Relaxed crystal structures

InAlBr6 (R3), relaxed in r2SCAN+rVV10:
{"group": "R3", "cell": {"a": 6.546, "c": 18.669}, "sites": [["Al", "3a", 0, 0, 0.3333], ["In", "3a", 0, 0, 0.6658], ["Br", "9b", 0.3419, 0.981, 0.0793], ["Br", "9b", 0.6403, 0.9787, 0.9202]]}

AlNbCl8 (C2/c), relaxed in r2SCAN+rVV10:
{"group": "C2/c", "cell": {"a": 11.538, "b": 13.981, "c": 5.999, "beta": 91.07}, "sites": [["Al", "4e", 0, 0.061, 0.25], ["Nb", "4e", 0, 0.3261, 0.25], ["Cl", "8f", 0.1148, 0.9475, 0.0727], ["Cl", "8f", 0.114, 0.1817, 0.1042], ["Cl", "8f", 0.1164, 0.3086, 0.5651], ["Cl", "8f", 0.1252, 0.4267, 0.083]]}

AlNbCl8 (P41), relaxed in r2SCAN+rVV10:
{"group": "P4_1", "cell": {"a": 11.109, "c": 9.578}, "sites": [["Al", "4a", 0.1488, 0.0504, 0], ["Nb", "4a", 0.4635, 0.161, -0.0113], ["Cl", "4a", 0.9607, 0.1429, 0.0074], ["Cl", "4a", 0.1392, 0.0589, 0.2428], ["Cl", "4a", 0.2442, 0.2358, -0.0104], ["Cl", "4a", 0.3391, 0.9655, 0.0087], ["Cl", "4a", 0.448, 0.1694, 0.2295], ["Cl", "4a", 0.4349, 0.1482, 0.7499], ["Cl", "4a", 0.5347, 0.3516, -0.0253], ["Cl", "4a", 0.6334, 0.0496, -0.0151]]}

AlNbCl8 (C2/m), relaxed in r2SCAN+rVV10:
{"group": "C2/m", "cell": {"a": 17.074, "b": 7.595, "c": 8.185, "beta": 91.67}, "sites": [["Al", "4i", 0.1859, 0, 0.2402], ["Nb", "4i", 0.3925, 0, 0.255], ["Cl", "4i", 0.1109, 0, 0.0327], ["Cl", "4i", 0.1288, 0, 0.4637], ["Cl", "4i", 0.3617, 0, 0.5279], ["Cl", "4i", 0.3798, 0, 0.9734], ["Cl", "8j", 0.2713, 0.2179, 0.2309], ["Cl", "8j", 0.4749, 0.2292, 0.2721]]}

AlTaCl8 (C2/m), relaxed in r2SCAN+rVV10:
{"group": "C2/m", "cell": {"a": 17.075, "b": 7.629, "c": 8.186, "beta": 91.65}, "sites": [["Al", "4i", 0.1852, 0, 0.2408], ["Ta", "4i", 0.3909, 0, 0.2546], ["Cl", "4i", 0.1116, 0, 0.0321], ["Cl", "4i", 0.1287, 0, 0.4644], ["Cl", "4i", 0.3619, 0, 0.5283], ["Cl", "4i", 0.3794, 0, 0.973], ["Cl", "8j", 0.2717, 0.2161, 0.2315], ["Cl", "8j", 0.474, 0.2267, 0.2712]]}

AlNbCl8 (Immm), relaxed in r2SCAN+rVV10:
{"group": "Immm", "cell": {"a": 14.475, "b": 7.432, "c": 9.953}, "sites": [["Nb", "4e", 0.138, 0, 0], ["Al", "4j", 0.5, 0, 0.158], ["Cl", "4g", 0, 0.2172, 0], ["Cl", "8n", 0.2365, 0.2358, 0], ["Cl", "8m", 0.1206, 0, 0.2322], ["Cl", "4h", 0, 0.2808, 0.5], ["Cl", "8m", 0.3741, 0, 0.2574]]}
